Relaxed point defects in C7Hf2Al4Si2 (R-3m)

Each is one defect in a periodic cell, named by the atoms that it adds and removes. Nearby atoms may have rearranged, and its site needn't be the most stable one. Unless it was free, the lattice is the bulk crystal's, which may come from another functional.

Cu in place of one Hf atom (Al28C49CuHf13Si14), relaxed in r2SCAN:
105
Lattice="6.5142 5.6414 0 -8.1427 2.8207 0 -16.2855 -13.1634 18.6712" pbc="T T T"
C 0.019 0.023 0.012
C -1.653 2.826 0.011
C 0.004 5.643 0.003
C 3.27 5.619 0.012
Cu -4.879 4.705 0.849
Hf -6.491 1.917 1.379
Hf -3.26 1.934 1.388
Hf 0.051 1.86 1.389
Hf -1.666 4.704 1.377
Hf 1.65 4.667 1.378
Hf 4.846 4.672 1.387
C -8.161 0.916 2.724
C -1.627 0.941 2.724
C -4.896 0.972 2.724
C 0.034 3.758 2.724
C -6.574 3.729 2.787
C -3.199 3.726 2.786
C 3.261 3.829 2.786
Al -9.844 -0.049 3.607
Al -6.512 0.001 3.639
Al 1.711 2.782 3.608
Al -4.89 2.912 3.609
Al -3.267 0.044 3.659
Al -8.17 2.79 3.66
Al -1.583 2.812 3.659
C -8.13 -2.824 5.635
C -4.882 -2.82 5.61
C -9.77 -0.001 5.609
C -6.513 0.001 5.617
C -3.257 0.012 5.635
C -8.151 2.814 5.637
C -4.884 2.823 5.61
Si -9.77 -1.879 6.194
Si -6.5 -1.882 6.195
Si -3.255 -1.881 6.194
Si -8.149 0.931 6.196
Si -1.627 0.941 6.211
Si -4.888 0.952 6.196
Si -6.511 3.763 6.194
C -8.141 -4.7 8.082
C -13.027 -1.88 8.071
C -9.769 -1.88 8.07
C -6.508 -1.879 8.071
C -3.255 -1.879 8.07
C -8.142 0.937 8.072
C -4.887 0.944 8.071
Al -14.654 -2.823 8.398
Al -11.397 -2.818 8.403
Al -8.139 -2.817 8.401
Al -4.882 -2.82 8.403
Al -9.772 -0.001 8.405
Al -6.512 0.001 8.405
Al -3.259 0.001 8.402
Al -14.655 -4.701 10.263
Al -11.399 -4.699 10.266
Al -8.14 -4.701 10.26
Al -13.028 -1.88 10.262
Al -9.768 -1.88 10.267
Al -6.511 -1.88 10.266
Al -3.255 -1.878 10.266
C -13.027 -5.64 10.604
C -9.77 -5.639 10.605
C -14.655 -2.821 10.607
C -11.399 -2.818 10.605
C -8.139 -2.82 10.605
C -4.883 -2.821 10.605
C -9.77 0.001 10.605
Si -11.397 -8.461 12.477
Si -16.283 -5.64 12.477
Si -13.026 -5.64 12.476
Si -9.77 -5.64 12.476
Si -14.655 -2.82 12.478
Si -11.398 -2.819 12.477
Si -8.14 -2.82 12.476
C -13.025 -7.52 13.056
C -9.769 -7.52 13.057
C -14.654 -4.7 13.061
C -11.398 -4.7 13.056
C -8.14 -4.7 13.062
C -13.026 -1.879 13.062
C -9.769 -1.879 13.054
Al -19.539 -7.517 15.041
Al -16.282 -7.52 15.033
Al -13.025 -7.518 15.036
Al -9.77 -7.521 15.036
Al -14.652 -4.702 15.041
Al -11.395 -4.701 15.036
Al -8.142 -4.7 15.042
C -17.905 -8.464 15.939
C -14.654 -8.454 15.94
C -11.397 -8.453 15.947
C -16.287 -5.643 15.939
C -13.019 -5.642 15.947
C -9.774 -5.644 15.947
C -21.168 -8.46 15.955
Hf -16.277 -9.4 17.349
Hf -17.913 -6.585 17.349
Hf -14.658 -6.575 17.349
Hf -11.397 -6.58 17.347
Hf -22.793 -9.396 17.356
Hf -19.544 -9.399 17.353
Hf -13.023 -9.406 17.354
C -21.174 -10.398 18.628
C -14.702 -10.308 18.627
C -19.484 -7.494 18.626

Cu in place of one Al atom (Al27C49CuHf14Si14), relaxed in r2SCAN:
105
Lattice="6.5142 5.6414 0 -8.1427 2.8207 0 -16.2855 -13.1634 18.6712" pbc="T T T"
C 0 0 0.004
C 1.633 2.827 0.001
C 0.003 5.634 0.001
C 3.248 5.642 0
Hf -6.533 1.891 1.395
Hf -3.253 1.881 1.363
Hf 0 1.859 1.395
Hf -4.887 4.697 1.363
Hf -1.632 4.704 1.363
Hf 1.628 4.701 1.361
Hf 4.904 4.712 1.396
C -8.145 0.885 2.694
C -4.9 0.938 2.735
C -1.676 0.969 2.693
C 0.009 3.75 2.734
C -6.466 3.786 2.694
C -3.257 3.761 2.731
C 3.262 3.775 2.735
Al -9.765 0.008 3.644
Al -6.525 0.004 3.645
Al -3.247 0.008 3.645
Cu -8.142 2.82 3.556
Al -4.897 2.821 3.644
Al -1.624 2.81 3.644
Al 1.631 2.808 3.645
C -8.144 -2.82 5.616
C -4.882 -2.821 5.617
C -9.77 -0.002 5.616
C -6.515 -0.002 5.617
C -3.258 0.002 5.617
C -8.142 2.821 5.629
C -4.883 2.822 5.616
Si -9.771 -1.881 6.195
Si -6.515 -1.881 6.193
Si -3.256 -1.881 6.193
Si -4.885 0.941 6.193
Si -1.615 0.933 6.179
Si -8.143 0.954 6.179
Si -6.526 3.753 6.179
C -8.144 -4.7 8.064
C -13.027 -1.88 8.064
C -9.771 -1.881 8.068
C -6.514 -1.881 8.066
C -3.257 -1.88 8.066
C -8.143 0.939 8.064
C -4.886 0.94 8.066
Al -14.657 -2.821 8.382
Al -11.4 -2.821 8.396
Al -8.142 -2.821 8.397
Al -4.886 -2.821 8.395
Al -9.771 0.001 8.396
Al -6.515 0 8.395
Al -3.257 0 8.395
Al -14.657 -4.699 10.255
Al -11.4 -4.701 10.258
Al -8.141 -4.702 10.255
Al -13.03 -1.881 10.255
Al -9.771 -1.88 10.257
Al -6.514 -1.88 10.258
Al -3.257 -1.88 10.257
C -13.028 -5.641 10.6
C -9.771 -5.642 10.6
C -14.657 -2.821 10.603
C -11.4 -2.82 10.6
C -8.142 -2.821 10.6
C -4.886 -2.821 10.6
C -9.771 0.001 10.6
Si -11.4 -8.463 12.471
Si -16.285 -5.641 12.471
Si -13.029 -5.641 12.472
Si -9.771 -5.641 12.471
Si -14.658 -2.821 12.473
Si -11.401 -2.82 12.471
Si -8.143 -2.821 12.471
C -13.028 -7.522 13.055
C -9.771 -7.522 13.056
C -14.657 -4.702 13.057
C -11.4 -4.701 13.056
C -8.144 -4.702 13.056
C -13.029 -1.88 13.057
C -9.772 -1.88 13.055
Al -19.544 -7.521 15.035
Al -16.283 -7.524 15.035
Al -13.032 -7.522 15.035
Al -9.771 -7.522 15.035
Al -14.657 -4.703 15.035
Al -11.399 -4.7 15.035
Al -8.142 -4.698 15.035
C -21.173 -8.463 15.946
C -17.913 -8.46 15.945
C -14.657 -8.462 15.941
C -13.027 -5.643 15.945
C -11.4 -8.461 15.95
C -16.287 -5.643 15.95
C -9.77 -5.642 15.95
Hf -22.799 -9.402 17.34
Hf -19.543 -9.402 17.34
Hf -16.285 -9.404 17.348
Hf -13.027 -9.4 17.349
Hf -17.915 -6.582 17.34
Hf -14.66 -6.581 17.349
Hf -11.4 -6.58 17.34
C -21.172 -10.339 18.667
C -17.917 -10.346 18.668
C -19.539 -7.523 18.667

Cu in place of one Si atom (Al28C49CuHf14Si13, net moment 1.7 μB), relaxed in r2SCAN:
105
Lattice="6.5142 5.6414 0 -8.1427 2.8207 0 -16.2855 -13.1634 18.6712" pbc="T T T"
C 0 0.001 -0.001
C -4.886 2.821 -0.001
C -1.629 2.82 0
C -3.258 5.641 -0.001
C -0.001 5.642 0.001
C 3.259 5.641 -0.001
Hf -6.514 1.88 1.345
Hf -3.256 1.879 1.341
Hf 0.001 1.878 1.344
Hf -4.885 4.7 1.337
Hf -1.629 4.7 1.342
Hf 1.629 4.699 1.34
Hf 4.887 4.7 1.345
C -8.144 0.946 2.747
C -4.887 0.942 2.737
C -1.626 0.939 2.747
C -6.519 3.76 2.747
C -3.258 3.762 2.735
C 0 3.762 2.737
C 3.257 3.763 2.736
Al -9.774 -0.001 3.638
Al -6.513 -0.002 3.638
Al -3.26 0 3.638
Al -4.884 2.822 3.638
Al -1.63 2.823 3.638
Al 1.63 2.823 3.638
Al -8.143 2.821 3.664
C -8.146 -2.817 5.618
C -4.879 -2.816 5.617
C -9.772 -0.004 5.618
C -6.514 -0.008 5.617
C -3.265 0.005 5.617
C -4.882 2.822 5.617
C -8.143 2.821 5.674
Si -9.771 -1.88 6.208
Si -6.512 -1.885 6.208
Si -3.254 -1.875 6.208
Si -8.143 0.892 6.19
Si -4.891 0.941 6.208
Si -1.671 0.965 6.19
Si -6.472 3.786 6.19
Al -14.657 -2.82 8.02
C -8.15 -4.698 8.086
C -13.022 -1.875 8.086
C -9.771 -1.88 8.071
C -6.514 -1.883 8.07
C -3.255 -1.879 8.07
C -8.142 0.932 8.086
C -4.888 0.941 8.07
Al -11.396 -2.824 8.42
Al -8.142 -2.815 8.42
Al -4.884 -2.814 8.42
Al -9.776 -0.001 8.42
Al -6.509 -0.004 8.421
Al -3.264 -0.002 8.42
Al -14.656 -4.68 10.281
Al -11.402 -4.7 10.26
Al -8.125 -4.713 10.28
Al -13.047 -1.89 10.28
Al -9.771 -1.88 10.256
Al -6.514 -1.883 10.26
Al -3.254 -1.88 10.259
C -13.029 -5.643 10.588
C -9.772 -5.64 10.588
C -11.402 -2.821 10.587
C -8.141 -2.822 10.587
C -4.884 -2.821 10.588
C -9.77 0.002 10.587
C -14.657 -2.82 10.81
Si -16.301 -5.656 12.449
Si -11.38 -2.828 12.449
Si -8.146 -2.8 12.449
Si -11.377 -8.444 12.451
Si -13.024 -5.671 12.451
Si -9.799 -5.631 12.451
Cu -14.656 -2.821 12.7
C -13.013 -7.544 13.042
C -9.76 -7.499 13.042
C -11.426 -4.704 13.042
C -9.771 -1.881 13.04
C -14.66 -4.879 13.065
C -8.294 -4.61 13.065
C -12.873 -1.796 13.064
Al -19.533 -7.517 15.033
Al -16.286 -7.522 15.022
Al -13.029 -7.52 15.022
Al -9.772 -7.524 15.023
Al -14.657 -4.712 15.033
Al -11.398 -4.702 15.022
Al -8.151 -4.697 15.033
C -21.17 -8.463 15.906
C -17.912 -8.464 15.933
C -14.657 -8.462 15.934
C -11.399 -8.463 15.934
C -16.286 -5.644 15.933
C -13.027 -5.643 15.934
C -9.772 -5.643 15.934
Hf -22.804 -9.403 17.326
Hf -19.54 -9.403 17.324
Hf -16.287 -9.401 17.331
Hf -13.029 -9.397 17.324
Hf -17.914 -6.58 17.333
Hf -14.658 -6.581 17.331
Hf -11.4 -6.58 17.329
C -14.657 -10.344 18.669

Cu in place of one C atom (Al28C48CuHf14Si14), relaxed in r2SCAN:
105
Lattice="6.5142 5.6414 0 -8.1427 2.8207 0 -16.2855 -13.1634 18.6712" pbc="T T T"
Hf -6.516 1.884 1.31
Hf -3.259 1.885 1.298
Hf 0.002 1.881 1.31
Hf -4.881 4.705 1.294
Hf -1.628 4.7 1.298
Hf 1.63 4.703 1.291
Hf 4.888 4.706 1.31
C -4.887 0.94 2.716
C -3.255 3.76 2.701
C 0.005 3.757 2.716
C 3.261 3.764 2.716
C -8.141 0.949 2.775
C -1.618 0.935 2.775
C -6.521 3.755 2.776
Al -9.786 -0.014 3.572
Al -6.499 -0.019 3.575
Al -3.278 -0.002 3.575
Al -4.864 2.815 3.572
Al -1.631 2.842 3.572
Al 1.641 2.841 3.575
Al -8.141 2.821 3.656
C -4.819 -2.755 5.565
C -8.16 -2.748 5.562
C -9.82 -0.053 5.562
C -6.486 -0.087 5.565
C -3.342 0.023 5.565
C -4.811 2.803 5.562
Si -12.707 -1.702 6.118
Si -8.145 0.576 6.118
Si -1.939 1.128 6.119
Si -9.769 -1.879 6.193
Si -6.48 -1.918 6.2
Si -3.236 -1.833 6.2
Si -4.932 0.933 6.2
Cu -8.14 2.821 6.404
C -8.069 -4.746 7.88
C -13.101 -1.917 7.879
C -8.135 1.026 7.879
C -9.768 -1.879 8.073
C -6.522 -1.866 8.072
C -3.26 -1.895 8.072
C -4.866 0.945 8.072
Al -8.124 -2.877 8.428
Al -4.908 -2.868 8.426
Al -11.455 -2.804 8.428
Al -9.726 0.045 8.428
Al -6.54 0.048 8.426
Al -3.199 0.003 8.426
Al -14.653 -2.819 8.715
Al -11.388 -4.702 10.228
Al -9.768 -1.879 10.214
Al -6.513 -1.869 10.228
Al -3.261 -1.885 10.228
C -9.774 -5.651 10.592
C -13.012 -5.638 10.592
C -11.383 -2.829 10.592
C -8.138 -2.802 10.592
C -4.89 -2.808 10.593
C -9.784 -0.006 10.592
Al -14.658 -4.729 10.704
Al -8.164 -4.681 10.703
C -14.654 -2.819 10.655
Al -12.998 -1.867 10.701
Si -11.404 -8.404 12.486
Si -16.346 -5.671 12.483
Si -12.973 -5.661 12.486
Si -9.813 -5.674 12.486
Si -11.338 -2.857 12.483
Si -8.136 -2.748 12.484
Si -14.654 -2.818 12.573
C -14.66 -4.714 12.994
C -8.151 -4.687 12.994
C -13.01 -1.875 12.995
C -13.021 -7.506 13.057
C -9.782 -7.522 13.057
C -11.388 -4.709 13.056
C -9.769 -1.878 13.057
Al -19.528 -7.514 15.027
Al -14.658 -4.712 15.026
Al -8.152 -4.693 15.027
Al -16.285 -7.52 15.051
Al -13.024 -7.518 15.051
Al -9.772 -7.52 15.051
Al -11.396 -4.702 15.051
C -21.169 -8.46 15.851
C -17.916 -8.458 15.889
C -14.655 -8.463 15.889
C -11.398 -8.463 15.89
C -16.282 -5.637 15.889
C -13.031 -5.636 15.891
C -9.766 -5.637 15.89
Hf -22.797 -9.403 17.321
Hf -19.541 -9.403 17.314
Hf -16.284 -9.404 17.321
Hf -13.025 -9.403 17.315
Hf -17.913 -6.581 17.328
Hf -14.655 -6.581 17.321
Hf -11.397 -6.582 17.327
C -21.171 -10.341 18.648
C -17.911 -10.342 18.648
C -14.656 -10.346 18.645
C -19.543 -7.519 18.648
C -16.286 -7.518 18.648
C -13.023 -7.523 18.645
C -9.768 -7.52 18.652
